Relaxed structures: P4/mmm TiAlN2(001) [rock salt (100)] on Fm-3m Mg2Si(111)

12 cells of TiAlN2(001) on 6 of Mg2Si(111), with [100] along [10-1]; the film is strained by +4.1% and −2.8% in the plane and +0.0% along its normal. The learned potential PET-MAD placed the film on the substrate, for up to three pairs of terminations. DFT then relaxed up to 6 Å on each side of the interface, with the rest of the substrate held and the rest of the film rigid, and the same atoms of each slab alone.

The interface (36 Al, 84 Mg, 72 N, 42 Si and 36 Ti atoms), relaxed in r2SCAN+rVV10:
270
Lattice="-8.9404 0 0 2.2351 -11.6139 0 0 0 50.4" pbc="T T F"
Mg -6.705 -9.03 7.093
Mg -2.235 -9.03 7.093
Mg -4.47 -5.159 7.093
Mg 0 -5.159 7.093
Mg -6.705 -1.288 7.093
Mg -2.235 -1.288 7.093
Si -2.235 -11.613 7.772
Si 2.235 -11.613 7.772
Si -4.47 -7.742 7.772
Si 0 -7.742 7.772
Si -6.705 -3.87 7.772
Si -2.235 -3.87 7.772
Mg -4.469 -10.323 8.763
Mg 0.001 -10.323 8.763
Mg -6.704 -6.451 8.763
Mg -2.234 -6.451 8.763
Mg -4.469 -2.58 8.763
Mg 0.001 -2.58 8.763
Mg -4.469 -7.742 10.542
Mg 0.001 -7.742 10.542
Mg -6.704 -3.871 10.542
Mg -2.234 -3.871 10.542
Mg -8.939 0 10.542
Mg -4.469 0 10.542
Si -4.47 -10.323 11.475
Si 0.001 -10.323 11.475
Si -6.705 -6.451 11.475
Si -2.235 -6.451 11.475
Si -4.47 -2.58 11.475
Si 0 -2.58 11.475
Mg -6.705 -9.033 12.371
Mg -2.235 -9.033 12.371
Mg -4.47 -5.162 12.371
Mg 0 -5.162 12.371
Mg -6.705 -1.29 12.371
Mg -2.235 -1.29 12.371
Mg -4.47 -10.323 14.196
Mg 0 -10.323 14.196
Mg -6.705 -6.452 14.196
Mg -2.235 -6.452 14.196
Mg -4.47 -2.581 14.196
Mg 0 -2.581 14.196
Si -6.705 -9.033 15.108
Si -2.235 -9.033 15.108
Si -4.47 -5.162 15.108
Si 0 -5.162 15.108
Si -6.705 -1.29 15.108
Si -2.235 -1.29 15.108
Mg -4.47 -7.743 16.02
Mg 0 -7.743 16.02
Mg -6.705 -3.871 16.02
Mg -2.235 -3.871 16.02
Mg -4.47 0 16.02
Mg 0 0 16.02
Mg -6.705 -9.033 17.845
Mg -2.235 -9.033 17.845
Mg -4.47 -5.162 17.845
Mg 0 -5.162 17.845
Mg -6.705 -1.29 17.845
Mg -2.235 -1.29 17.845
Si -4.47 -7.743 18.758
Si 0 -7.743 18.758
Si -6.705 -3.871 18.758
Si -2.235 -3.871 18.758
Si -4.47 0 18.758
Si 0 0 18.758
Mg -4.47 -10.323 19.67
Mg 0 -10.323 19.67
Mg -6.705 -6.452 19.67
Mg -2.235 -6.452 19.67
Mg -4.47 -2.581 19.67
Mg 0 -2.581 19.67
Mg -4.47 -7.743 21.495
Mg 0 -7.743 21.495
Mg -6.705 -3.871 21.495
Mg -2.235 -3.871 21.495
Mg -4.47 0 21.495
Mg 0 0 21.495
Si -4.47 -10.323 22.408
Si 0 -10.323 22.408
Si -6.705 -6.452 22.408
Si -2.235 -6.452 22.408
Si -4.47 -2.581 22.408
Si 0 -2.581 22.408
Mg -6.705 -9.033 23.32
Mg -2.235 -9.033 23.32
Mg -4.47 -5.162 23.32
Mg 0 -5.162 23.32
Mg -6.705 -1.29 23.32
Mg -2.235 -1.29 23.32
Mg -4.47 -10.323 25.145
Mg 0 -10.323 25.145
Mg -6.705 -6.452 25.145
Mg -2.235 -6.452 25.145
Mg -4.47 -2.581 25.145
Mg 0 -2.581 25.145
Si -6.708 -1.3 26.02
Si -2.236 -1.29 26.019
Si -6.701 -9.028 26.095
Si -2.238 -9.021 26.112
Si -4.488 -5.16 26.069
Si 0.007 -5.162 26.068
Mg -2.25 -3.896 26.929
Mg -6.685 -11.612 26.968
Mg -6.703 -3.85 26.98
Mg -4.495 -0.009 26.953
Mg -4.476 -7.714 27.054
Mg 0.011 -7.741 27.075
Mg -6.721 -1.331 28.734
Mg -2.242 -1.329 28.656
Mg -4.553 -5.106 28.808
Mg 0.058 -5.055 28.77
Mg -2.301 -9.071 28.857
Mg -6.638 -9.016 28.86
Si -2.268 -3.876 29.656
Si -4.489 -0.068 29.701
Si -8.906 -0.036 29.718
Si 0.048 -7.757 29.877
Si -4.491 -7.717 29.945
Si -6.739 -3.732 29.906
Mg -0.007 -10.433 30.199
Mg -2.165 -6.4 30.162
Mg -6.779 -6.282 30.436
Mg -4.296 -2.521 30.549
Mg -4.435 -10.558 30.578
Mg -0.284 -2.478 30.557
Ti -2.429 -3.914 32.614
Ti 0.301 -6.821 32.715
N -3.791 -2.38 32.748
N -4.364 -11.047 32.765
Ti -5.471 -3.893 32.779
Ti 0.675 -3.861 32.802
N -0.8 -2.372 32.763
Ti -8.159 -0.885 32.825
Ti -5.206 -0.909 32.825
Ti -2.187 -0.828 32.785
Ti 0.196 -9.622 32.938
Ti -5.509 -6.756 32.926
N -6.978 -5.364 32.864
N -4.004 -5.316 32.918
N -0.998 -5.296 32.908
N -1.397 -11.09 33.033
N 1.613 -11.067 33.034
Ti -5.826 -9.63 32.979
Ti -2.737 -9.636 32.971
N -7.172 -8.207 32.98
N -1.24 -8.216 33.003
Ti -2.677 -6.803 32.959
N -6.784 -2.362 32.957
N -4.176 -8.219 33.1
Al -3.792 -2.404 34.814
Al -0.85 -2.42 34.838
Al -7.005 -5.317 34.924
Al -1.004 -5.272 34.871
Al -3.974 -5.243 34.944
N -5.366 -3.826 34.926
N -2.407 -3.822 34.893
N 0.563 -3.839 34.923
Al -6.78 -2.393 34.932
N -2.216 -0.97 34.919
N -8.159 -0.927 34.942
N -5.204 -0.947 34.931
Al -4.364 -11.117 34.954
Al -1.376 -11.115 34.987
Al 1.581 -11.128 34.993
N -5.751 -9.662 34.994
N -2.818 -9.689 34.998
N 0.19 -9.651 35.007
Al -7.181 -8.168 34.961
Al -4.189 -8.203 35.034
Al -1.164 -8.158 35.001
N -5.608 -6.738 34.986
N -2.578 -6.716 34.993
N 0.377 -6.736 34.954
N -1.368 -11.098 37.05
Ti -5.763 -9.652 37.05
Ti -5.622 -6.769 37.044
N -6.963 -5.271 37.043
N -4.003 -5.293 37.042
N -1.014 -5.282 37.047
Ti 0.528 -3.871 37.03
Ti -5.349 -3.799 37.027
Ti -2.398 -3.821 37.026
N -6.798 -2.405 37.039
N -3.808 -2.396 37.048
N -0.811 -2.379 37.042
Ti -2.262 -1.001 37.037
Ti -8.155 -0.919 37.035
Ti -5.196 -0.946 37.032
N -4.369 -11.113 37.057
N 1.58 -11.121 37.051
Ti -2.821 -9.694 37.052
Ti 0.233 -9.613 37.059
N -7.165 -8.195 37.053
N -4.166 -8.178 37.061
N -1.215 -8.204 37.054
Ti -2.555 -6.692 37.05
Ti 0.384 -6.732 37.053
Al -4.366 -11.1 39.127
Al -1.386 -11.1 39.127
Al 1.594 -11.1 39.127
N -5.763 -9.648 39.127
N -2.783 -9.648 39.127
N 0.197 -9.648 39.127
Al -7.16 -8.196 39.127
Al -4.18 -8.196 39.127
Al -1.2 -8.196 39.127
N -5.577 -6.745 39.127
N -2.597 -6.745 39.127
N 0.383 -6.745 39.127
Al -6.974 -5.293 39.127
Al -3.994 -5.293 39.127
Al -1.013 -5.293 39.127
N -5.391 -3.841 39.127
N -2.41 -3.841 39.127
N 0.57 -3.841 39.127
Al -6.787 -2.389 39.127
Al -3.807 -2.389 39.127
Al -0.827 -2.389 39.127
N -8.184 -0.938 39.127
N -5.204 -0.938 39.127
N -2.224 -0.938 39.127
N -4.366 -11.1 41.198
N -1.386 -11.1 41.198
N 1.594 -11.1 41.198
Ti -5.764 -9.649 41.205
Ti -2.784 -9.649 41.205
Ti 0.196 -9.649 41.205
N -7.16 -8.196 41.198
N -4.18 -8.196 41.198
N -1.2 -8.196 41.198
Ti -5.577 -6.745 41.205
Ti -2.597 -6.745 41.205
Ti 0.383 -6.745 41.205
N -6.974 -5.293 41.198
N -3.994 -5.293 41.198
N -1.013 -5.293 41.198
Ti -5.391 -3.842 41.205
Ti -2.411 -3.842 41.205
Ti 0.569 -3.842 41.205
N -6.787 -2.389 41.198
N -3.807 -2.389 41.198
N -0.827 -2.389 41.198
Ti -8.185 -0.938 41.205
Ti -5.205 -0.938 41.205
Ti -2.225 -0.938 41.205
Al -4.366 -11.097 43.268
Al -1.386 -11.097 43.268
Al 1.594 -11.097 43.268
Al -7.16 -8.194 43.268
Al -4.18 -8.194 43.268
Al -1.2 -8.194 43.268
Al -6.973 -5.29 43.268
Al -3.993 -5.29 43.268
Al -1.013 -5.29 43.268
Al -6.787 -2.387 43.268
Al -3.807 -2.387 43.268
Al -0.827 -2.387 43.268
N -5.768 -9.649 43.356
N -2.788 -9.649 43.356
N 0.192 -9.649 43.356
N -5.582 -6.746 43.356
N -2.602 -6.746 43.356
N 0.378 -6.746 43.356
N -5.396 -3.842 43.356
N -2.416 -3.842 43.356
N 0.564 -3.842 43.356
N -8.19 -0.939 43.356
N -5.21 -0.939 43.356
N -2.229 -0.939 43.356

The strained slab of P4/mmm TiAlN2(001) [rock salt (100)] alone (36 Al, 72 N and 36 Ti atoms), relaxed in r2SCAN+rVV10:
144
Lattice="-8.9404 0 0 2.2351 -11.6139 0 0 0 24" pbc="T T F"
N -4.389 -11.099 6.75
N -1.409 -11.1 6.75
N 1.571 -11.099 6.75
Ti -5.787 -9.648 6.79
Ti -2.806 -9.647 6.79
Ti 0.173 -9.648 6.79
N -7.183 -8.196 6.75
N -4.203 -8.196 6.75
N -1.223 -8.196 6.75
Ti -5.6 -6.744 6.79
Ti -2.62 -6.744 6.79
Ti 0.36 -6.744 6.79
N -6.997 -5.293 6.75
N -4.017 -5.292 6.75
N -1.037 -5.292 6.75
Ti -5.414 -3.841 6.79
Ti -2.434 -3.841 6.79
Ti 0.546 -3.841 6.79
N -6.811 -2.389 6.75
N -3.83 -2.389 6.75
N -0.851 -2.389 6.75
Ti -8.208 -0.938 6.79
Ti -5.228 -0.938 6.79
Ti -2.247 -0.937 6.79
Al -4.389 -11.099 8.823
Al -1.409 -11.099 8.823
Al 1.571 -11.099 8.824
N -5.787 -9.648 8.81
N -2.806 -9.648 8.81
N 0.174 -9.648 8.81
Al -7.183 -8.195 8.823
Al -4.203 -8.196 8.823
Al -1.223 -8.196 8.824
N -5.6 -6.744 8.81
N -2.62 -6.744 8.81
N 0.36 -6.744 8.81
Al -6.997 -5.292 8.823
Al -4.016 -5.292 8.824
Al -1.036 -5.292 8.823
N -5.414 -3.841 8.81
N -2.434 -3.841 8.81
N 0.546 -3.841 8.81
Al -6.81 -2.389 8.824
Al -3.83 -2.389 8.823
Al -0.85 -2.389 8.824
N -8.208 -0.938 8.81
N -5.228 -0.937 8.81
N -2.247 -0.937 8.81
N -4.389 -11.1 10.894
N -1.409 -11.099 10.894
N 1.571 -11.1 10.894
Ti -5.786 -9.648 10.907
Ti -2.806 -9.648 10.907
Ti 0.174 -9.648 10.907
N -7.183 -8.196 10.894
N -4.203 -8.196 10.894
N -1.223 -8.196 10.894
Ti -5.6 -6.744 10.907
Ti -2.62 -6.744 10.907
Ti 0.361 -6.744 10.907
N -6.997 -5.292 10.894
N -4.017 -5.293 10.894
N -1.036 -5.293 10.894
Ti -5.413 -3.841 10.907
Ti -2.433 -3.841 10.907
Ti 0.547 -3.841 10.907
N -6.81 -2.389 10.894
N -3.83 -2.389 10.894
N -0.85 -2.389 10.894
Ti -8.207 -0.937 10.907
Ti -5.227 -0.937 10.907
Ti -2.247 -0.938 10.907
Al -4.389 -11.1 12.984
Al -1.409 -11.1 12.984
Al 1.572 -11.1 12.984
N -5.786 -9.648 12.984
N -2.805 -9.648 12.984
N 0.175 -9.648 12.984
Al -7.183 -8.196 12.984
Al -4.202 -8.196 12.984
Al -1.222 -8.196 12.984
N -5.599 -6.744 12.984
N -2.619 -6.744 12.984
N 0.361 -6.744 12.984
Al -6.996 -5.293 12.984
Al -4.016 -5.293 12.984
Al -1.036 -5.293 12.984
N -5.413 -3.841 12.984
N -2.433 -3.841 12.984
N 0.547 -3.841 12.984
Al -6.81 -2.389 12.984
Al -3.83 -2.389 12.984
Al -0.85 -2.389 12.984
N -8.207 -0.938 12.984
N -5.227 -0.938 12.984
N -2.247 -0.938 12.984
N -4.389 -11.1 15.055
N -1.408 -11.1 15.055
N 1.572 -11.1 15.055
Ti -5.786 -9.649 15.062
Ti -2.806 -9.649 15.062
Ti 0.174 -9.649 15.062
N -7.182 -8.196 15.055
N -4.202 -8.196 15.055
N -1.222 -8.196 15.055
Ti -5.6 -6.745 15.062
Ti -2.62 -6.745 15.062
Ti 0.36 -6.745 15.062
N -6.996 -5.293 15.055
N -4.016 -5.293 15.055
N -1.036 -5.293 15.055
Ti -5.414 -3.842 15.062
Ti -2.434 -3.842 15.062
Ti 0.546 -3.842 15.062
N -6.81 -2.389 15.055
N -3.83 -2.389 15.055
N -0.85 -2.389 15.055
Ti -8.208 -0.938 15.062
Ti -5.228 -0.938 15.062
Ti -2.248 -0.938 15.062
Al -4.388 -11.097 17.125
Al -1.408 -11.097 17.125
Al 1.572 -11.097 17.125
Al -7.182 -8.194 17.125
Al -4.202 -8.194 17.125
Al -1.222 -8.194 17.125
Al -6.996 -5.29 17.125
Al -4.016 -5.29 17.125
Al -1.036 -5.29 17.125
Al -6.81 -2.387 17.125
Al -3.83 -2.387 17.125
Al -0.85 -2.387 17.125
N -5.791 -9.649 17.214
N -2.811 -9.649 17.214
N 0.169 -9.649 17.214
N -5.605 -6.746 17.214
N -2.625 -6.746 17.214
N 0.355 -6.746 17.214
N -5.418 -3.842 17.214
N -2.438 -3.842 17.214
N 0.542 -3.842 17.214
N -8.212 -0.939 17.214
N -5.232 -0.939 17.214
N -2.252 -0.939 17.214

The interface (36 Al, 84 Mg, 72 N, 42 Si and 36 Ti atoms), relaxed in r2SCAN+rVV10:
270
Lattice="-8.9404 0 0 2.2351 -11.6139 0 0 0 50.4" pbc="T T F"
Mg -6.705 -9.03 7.125
Mg -2.235 -9.03 7.125
Mg -4.47 -5.159 7.125
Mg 0 -5.159 7.125
Mg -6.705 -1.288 7.125
Mg -2.235 -1.288 7.125
Si -2.235 -11.613 7.804
Si 2.235 -11.613 7.804
Si -4.47 -7.742 7.804
Si 0 -7.742 7.804
Si -6.705 -3.87 7.804
Si -2.235 -3.87 7.804
Mg -4.469 -10.323 8.795
Mg 0.001 -10.323 8.795
Mg -6.704 -6.451 8.795
Mg -2.234 -6.451 8.795
Mg -4.469 -2.58 8.795
Mg 0.001 -2.58 8.795
Mg -4.469 -7.742 10.575
Mg 0.001 -7.742 10.575
Mg -6.704 -3.871 10.575
Mg -2.234 -3.871 10.575
Mg -8.939 0 10.575
Mg -4.469 0 10.575
Si -4.47 -10.323 11.507
Si 0.001 -10.323 11.507
Si -6.705 -6.451 11.507
Si -2.235 -6.451 11.507
Si -4.47 -2.58 11.507
Si 0 -2.58 11.507
Mg -6.705 -9.033 12.403
Mg -2.235 -9.033 12.403
Mg -4.47 -5.162 12.403
Mg 0 -5.162 12.403
Mg -6.705 -1.29 12.403
Mg -2.235 -1.29 12.403
Mg -4.47 -10.323 14.228
Mg 0 -10.323 14.228
Mg -6.705 -6.452 14.228
Mg -2.235 -6.452 14.228
Mg -4.47 -2.581 14.228
Mg 0 -2.581 14.228
Si -6.705 -9.033 15.141
Si -2.235 -9.033 15.141
Si -4.47 -5.162 15.141
Si 0 -5.162 15.141
Si -6.705 -1.29 15.141
Si -2.235 -1.29 15.141
Mg -4.47 -7.743 16.053
Mg 0 -7.743 16.053
Mg -6.705 -3.871 16.053
Mg -2.235 -3.871 16.053
Mg -4.47 0 16.053
Mg 0 0 16.053
Mg -6.705 -9.033 17.878
Mg -2.235 -9.033 17.878
Mg -4.47 -5.162 17.878
Mg 0 -5.162 17.878
Mg -6.705 -1.29 17.878
Mg -2.235 -1.29 17.878
Si -4.47 -7.743 18.79
Si 0 -7.743 18.79
Si -6.705 -3.871 18.79
Si -2.235 -3.871 18.79
Si -4.47 0 18.79
Si 0 0 18.79
Mg -4.47 -10.323 19.703
Mg 0 -10.323 19.703
Mg -6.705 -6.452 19.703
Mg -2.235 -6.452 19.703
Mg -4.47 -2.581 19.703
Mg 0 -2.581 19.703
Mg -4.47 -7.743 21.528
Mg 0 -7.743 21.528
Mg -6.705 -3.871 21.528
Mg -2.235 -3.871 21.528
Mg -4.47 0 21.528
Mg 0 0 21.528
Si -4.47 -10.323 22.44
Si 0 -10.323 22.44
Si -6.705 -6.452 22.44
Si -2.235 -6.452 22.44
Si -4.47 -2.581 22.44
Si 0 -2.581 22.44
Mg -6.705 -9.033 23.353
Mg -2.235 -9.033 23.353
Mg -4.47 -5.162 23.353
Mg 0 -5.162 23.353
Mg -6.705 -1.29 23.353
Mg -2.235 -1.29 23.353
Mg -4.47 -10.323 25.178
Mg 0 -10.323 25.178
Mg -6.705 -6.452 25.178
Mg -2.235 -6.452 25.178
Mg -4.47 -2.581 25.178
Mg 0 -2.581 25.178
Si -4.481 -5.161 26.036
Si -6.698 -9.043 26.088
Si -2.227 -9.035 26.091
Si 0.007 -5.185 26.062
Si -6.707 -1.286 26.108
Si -2.219 -1.284 26.152
Mg -2.243 -3.911 26.942
Mg 0.021 -7.779 26.965
Mg -4.465 -7.725 26.977
Mg -6.701 -3.85 26.996
Mg -6.664 -11.608 27.095
Mg -4.491 -0.009 27.077
Mg -4.511 -5.196 28.732
Mg 0.065 -5.185 28.733
Mg -6.566 -9.012 28.814
Mg -2.283 -9.02 28.79
Mg -2.256 -1.396 28.881
Mg -6.68 -1.308 28.936
Si -2.239 -4.019 29.634
Si 0.095 -7.792 29.744
Si -4.443 -7.64 29.747
Si -6.715 -3.878 29.743
Si -4.494 -0.032 29.871
Si -6.582 -11.602 29.952
Mg 0.033 -10.369 30.166
Mg -2.046 -6.481 30.554
Mg -6.745 -6.353 30.647
Mg -0.173 -2.799 30.644
Mg -4.362 -10.083 30.665
Mg -4.327 -2.876 30.657
Al -0.038 -8.033 32.346
Al -6.122 -10.767 32.733
N -1.409 -6.518 32.698
N -6.961 -6.144 32.789
N -3.947 -3.388 32.84
N -0.666 -3.244 32.795
N -4.285 -9.254 32.862
N -1.372 -9.338 32.946
N 1.582 -9.193 32.904
Al -2.708 -4.997 32.886
Al -2.856 -10.728 33.011
Al -5.691 -7.759 32.972
N -4.176 -6.309 32.978
Al 0.731 -4.637 33.002
N -6.752 -0.509 33.015
Al -2.842 -7.856 33.051
Al -5.489 -4.826 33.064
N -6.792 -3.31 33.079
Al -5.354 -1.916 33.126
Al -2.259 -1.909 33.078
N -3.729 -0.57 33.065
N -0.818 -0.502 33.066
Al -0.01 -10.75 33.169
Al -8.203 -1.874 33.185
Ti -1.123 -6.332 34.933
Ti -4.399 -9.315 35.032
Ti 1.643 -9.184 35
N -5.692 -7.753 35.018
Ti -7.19 -6.402 35.008
N -2.519 -4.875 34.955
N 0.487 -4.851 34.987
Ti -0.989 -3.496 35.013
N -5.919 -10.657 35.113
N -2.885 -10.654 35.091
N 0.049 -10.681 35.136
Ti -1.255 -9.13 35.077
N -2.751 -7.793 35.066
N 0.248 -7.763 35.133
Ti -4.059 -6.255 35.06
N -5.515 -4.872 35.116
Ti -3.89 -3.412 35.083
Ti -6.814 -3.347 35.148
N -5.316 -1.954 35.142
N -2.299 -1.96 35.089
Ti -3.801 -0.58 35.129
Ti -6.72 -0.453 35.112
Ti -0.688 -0.436 35.136
N -8.305 -1.963 35.157
Al -2.901 -10.649 37.149
Al -5.713 -7.774 37.124
Al -2.732 -7.768 37.124
N -7.102 -6.315 37.141
N -1.135 -6.297 37.131
Al -5.518 -4.89 37.145
Al 0.432 -4.885 37.131
N -0.95 -3.442 37.141
Al -2.325 -1.974 37.149
Al 0.075 -10.657 37.157
Al -5.883 -10.644 37.189
N -4.316 -9.213 37.158
N -1.335 -9.214 37.173
N 1.662 -9.207 37.171
Al 0.261 -7.754 37.162
N -4.108 -6.317 37.168
Al -2.513 -4.872 37.178
N -6.898 -3.415 37.2
N -3.897 -3.418 37.168
Al -8.305 -1.965 37.164
Al -5.308 -1.951 37.2
N -6.717 -0.496 37.196
N -3.744 -0.518 37.196
N -0.767 -0.511 37.199
N -5.884 -10.671 39.254
N -2.904 -10.671 39.254
N 0.076 -10.671 39.254
Ti -4.301 -9.219 39.254
Ti -1.321 -9.219 39.254
Ti 1.659 -9.219 39.254
N -5.698 -7.768 39.254
N -2.718 -7.768 39.254
N 0.262 -7.768 39.254
Ti -7.095 -6.316 39.254
Ti -4.115 -6.316 39.254
Ti -1.135 -6.316 39.254
N -5.512 -4.864 39.254
N -2.531 -4.864 39.254
N 0.449 -4.864 39.254
Ti -6.909 -3.412 39.254
Ti -3.928 -3.412 39.254
Ti -0.948 -3.412 39.254
N -8.306 -1.961 39.254
N -5.325 -1.961 39.254
N -2.345 -1.961 39.254
Ti -6.722 -0.509 39.254
Ti -3.742 -0.509 39.254
Ti -0.762 -0.509 39.254
Al -5.881 -10.668 41.328
Al -2.901 -10.668 41.328
Al 0.079 -10.668 41.328
N -4.303 -9.22 41.327
N -1.323 -9.22 41.327
N 1.657 -9.22 41.327
Al -5.695 -7.764 41.328
Al -2.715 -7.764 41.328
Al 0.265 -7.764 41.328
N -7.097 -6.316 41.327
N -4.117 -6.316 41.327
N -1.137 -6.316 41.327
Al -5.509 -4.861 41.328
Al -2.528 -4.861 41.328
Al 0.452 -4.861 41.328
N -6.911 -3.413 41.327
N -3.931 -3.413 41.327
N -0.95 -3.413 41.327
Al -8.302 -1.958 41.328
Al -5.322 -1.958 41.328
Al -2.342 -1.958 41.328
N -6.725 -0.509 41.327
N -3.744 -0.509 41.327
N -0.764 -0.509 41.327
Ti -4.303 -9.22 43.329
Ti -1.323 -9.22 43.329
Ti 1.657 -9.22 43.329
Ti -7.097 -6.316 43.329
Ti -4.117 -6.316 43.329
Ti -1.136 -6.316 43.329
Ti -6.91 -3.413 43.329
Ti -3.93 -3.413 43.329
Ti -0.95 -3.413 43.329
Ti -6.724 -0.509 43.329
Ti -3.744 -0.509 43.329
Ti -0.764 -0.509 43.329
N -5.884 -10.67 43.374
N -2.904 -10.67 43.374
N 0.076 -10.67 43.374
N -5.698 -7.766 43.374
N -2.718 -7.766 43.374
N 0.263 -7.766 43.374
N -5.511 -4.863 43.374
N -2.531 -4.863 43.374
N 0.449 -4.863 43.374
N -8.305 -1.959 43.374
N -5.325 -1.959 43.374
N -2.345 -1.959 43.374

The strained slab of P4/mmm TiAlN2(001) [rock salt (100)] alone (36 Al, 72 N and 36 Ti atoms), relaxed in r2SCAN+rVV10:
144
Lattice="-8.9404 0 0 2.2351 -11.6139 0 0 0 24" pbc="T T F"
N -4.286 -9.253 6.765
N -1.306 -9.254 6.765
N 1.674 -9.254 6.765
N -7.08 -6.35 6.765
N -4.099 -6.35 6.765
N -1.119 -6.35 6.765
N -6.894 -3.447 6.765
N -3.914 -3.447 6.765
N -0.933 -3.446 6.765
N -6.707 -0.543 6.765
N -3.727 -0.543 6.765
N -0.747 -0.543 6.765
Al -5.856 -10.693 6.877
Al -2.876 -10.693 6.877
Al 0.104 -10.693 6.877
Al -5.669 -7.79 6.877
Al -2.689 -7.79 6.877
Al 0.291 -7.79 6.877
Al -5.483 -4.886 6.877
Al -2.503 -4.886 6.877
Al 0.477 -4.886 6.877
Al -8.277 -1.983 6.877
Al -5.297 -1.983 6.877
Al -2.317 -1.983 6.877
N -5.864 -10.7 8.915
N -2.884 -10.7 8.915
N 0.096 -10.7 8.915
Ti -4.281 -9.249 8.914
Ti -1.301 -9.249 8.914
Ti 1.68 -9.249 8.914
N -5.678 -7.797 8.915
N -2.698 -7.797 8.915
N 0.283 -7.797 8.915
Ti -7.075 -6.345 8.914
Ti -4.094 -6.345 8.914
Ti -1.114 -6.345 8.914
N -5.491 -4.894 8.915
N -2.511 -4.894 8.915
N 0.469 -4.894 8.915
Ti -6.888 -3.442 8.914
Ti -3.908 -3.442 8.914
Ti -0.928 -3.442 8.914
N -8.285 -1.99 8.915
N -5.305 -1.99 8.915
N -2.325 -1.99 8.915
Ti -6.702 -0.538 8.914
Ti -3.722 -0.538 8.914
Ti -0.742 -0.538 8.914
Al -5.864 -10.7 11.002
Al -2.884 -10.7 11.002
Al 0.097 -10.7 11.002
N -4.28 -9.249 11.009
N -1.3 -9.249 11.009
N 1.68 -9.249 11.009
Al -5.677 -7.797 11.002
Al -2.697 -7.797 11.002
Al 0.283 -7.797 11.002
N -7.074 -6.345 11.009
N -4.094 -6.345 11.009
N -1.114 -6.345 11.009
Al -5.491 -4.893 11.002
Al -2.511 -4.893 11.002
Al 0.469 -4.893 11.002
N -6.888 -3.442 11.009
N -3.908 -3.442 11.009
N -0.928 -3.442 11.009
Al -8.285 -1.99 11.002
Al -5.305 -1.99 11.002
Al -2.325 -1.99 11.002
N -6.702 -0.538 11.009
N -3.722 -0.538 11.009
N -0.742 -0.538 11.009
N -5.864 -10.701 13.091
N -2.884 -10.701 13.091
N 0.096 -10.701 13.091
Ti -4.281 -9.249 13.091
Ti -1.3 -9.249 13.091
Ti 1.68 -9.249 13.091
N -5.678 -7.797 13.091
N -2.698 -7.797 13.091
N 0.283 -7.797 13.091
Ti -7.075 -6.346 13.091
Ti -4.094 -6.346 13.091
Ti -1.114 -6.346 13.091
N -5.491 -4.894 13.091
N -2.511 -4.894 13.091
N 0.469 -4.894 13.091
Ti -6.888 -3.442 13.091
Ti -3.908 -3.442 13.091
Ti -0.928 -3.442 13.091
N -8.285 -1.99 13.091
N -5.305 -1.99 13.091
N -2.325 -1.99 13.091
Ti -6.702 -0.539 13.091
Ti -3.722 -0.539 13.091
Ti -0.742 -0.539 13.091
Al -5.861 -10.698 15.166
Al -2.881 -10.698 15.166
Al 0.099 -10.698 15.166
N -4.283 -9.249 15.164
N -1.303 -9.249 15.164
N 1.677 -9.249 15.164
Al -5.674 -7.794 15.166
Al -2.694 -7.794 15.166
Al 0.286 -7.794 15.166
N -7.077 -6.346 15.164
N -4.097 -6.346 15.164
N -1.117 -6.346 15.164
Al -5.488 -4.891 15.166
Al -2.508 -4.891 15.166
Al 0.472 -4.891 15.166
N -6.891 -3.442 15.164
N -3.91 -3.442 15.164
N -0.93 -3.442 15.164
Al -8.282 -1.987 15.166
Al -5.302 -1.987 15.166
Al -2.322 -1.987 15.166
N -6.704 -0.539 15.164
N -3.724 -0.539 15.164
N -0.744 -0.539 15.164
N -5.864 -10.7 17.212
N -2.884 -10.7 17.212
N 0.097 -10.7 17.212
Ti -4.282 -9.249 17.166
Ti -1.302 -9.249 17.166
Ti 1.678 -9.249 17.166
N -5.677 -7.796 17.212
N -2.697 -7.796 17.212
N 0.283 -7.796 17.212
Ti -7.076 -6.346 17.166
Ti -4.096 -6.346 17.166
Ti -1.116 -6.346 17.166
N -5.491 -4.893 17.212
N -2.511 -4.893 17.212
N 0.469 -4.893 17.212
Ti -6.89 -3.442 17.166
Ti -3.91 -3.442 17.166
Ti -0.93 -3.442 17.166
N -8.285 -1.989 17.212
N -5.305 -1.989 17.212
N -2.325 -1.989 17.212
Ti -6.704 -0.539 17.166
Ti -3.724 -0.539 17.166
Ti -0.744 -0.539 17.166
